Relaxed structures: C2/c K2PaF7(20-1) on P42/mnm SnO2(110)

1 cell of K2PaF7(20-1) on 2 of SnO2(110), with [010] along [001]; the film is strained by −2.4% and −3.2% in the plane and +3.1% along its normal. The learned potential PET-MAD placed the film on the substrate, for up to three pairs of terminations. DFT then relaxed up to 6 Å on each side of the interface, with the rest of the substrate held and the rest of the film rigid, and the same atoms of each slab alone.

The strained slab of C2/c K2PaF7(20-1) alone (42 F, 12 K and 6 Pa atoms), relaxed in r2SCAN+rVV10:
60
Lattice="-6.4097 0 0 -3.2048 -6.7203 0 0 0 33.6" pbc="T T F"
F -8.542 -5.386 6.706
F -5.404 -1.544 7.362
K -1.426 -2.571 7.569
F -6.588 -4.998 8.328
F -3.938 -6.548 8.408
Pa -8.207 -6.442 8.499
F -3.265 -1.038 8.722
K -4.814 -3.377 9.428
F -2.611 -4.618 9.58
F -7.335 -2.806 10.118
F -5.573 -0.956 10.176
F -7.195 -5.861 10.773
K -1.686 -0.285 10.859
F -3.13 -2.606 11.499
Pa -7.918 -4.007 11.81
F -5.73 -4.032 11.784
F -3.164 -5.375 12.106
K -4.946 -0.978 12.752
F -7.116 -2.239 12.969
F -7.346 -5.192 13.508
F -2.468 -0.437 13.461
F -2.695 -3.398 14.005
K -4.873 -4.644 14.216
F -0.198 -0.286 14.861
F -4.114 -1.629 15.15
Pa -1.902 -1.636 15.155
F -6.608 -2.984 15.46
K -8.077 -5.344 16.089
F -5.901 -6.59 16.301
F -4.138 -4.795 16.797
F -2.478 -2.831 16.844
F -0.721 -1.04 17.346
K -4.951 -2.28 17.548
F -6.415 -4.635 18.183
F -8.91 -6.001 18.487
Pa -4.713 -5.991 18.488
F -3.211 -0.624 18.793
K -1.742 -2.974 19.424
F -3.911 -4.236 19.641
F -5.672 -2.433 20.133
F -0.936 -0.468 20.18
F -5.9 -5.395 20.677
K -8.078 -6.64 20.888
F -3.426 -2.257 21.554
Pa -5.109 -3.625 21.849
F -7.304 -3.605 21.875
F -3.457 -5.016 22.175
K -1.721 -0.649 22.796
F -5.83 -1.742 22.852
F -7.457 -6.637 23.467
F -5.663 -4.822 23.569
F -3.981 -2.984 24.121
K -8.192 -4.201 24.257
F -3.369 -6.565 24.98
Pa -4.795 -1.139 25.174
F -6.443 -2.584 25.326
F -2.653 -1.031 25.28
K -5.153 -4.979 26.111
F -7.599 -6.008 26.297
F -4.499 -2.244 26.975
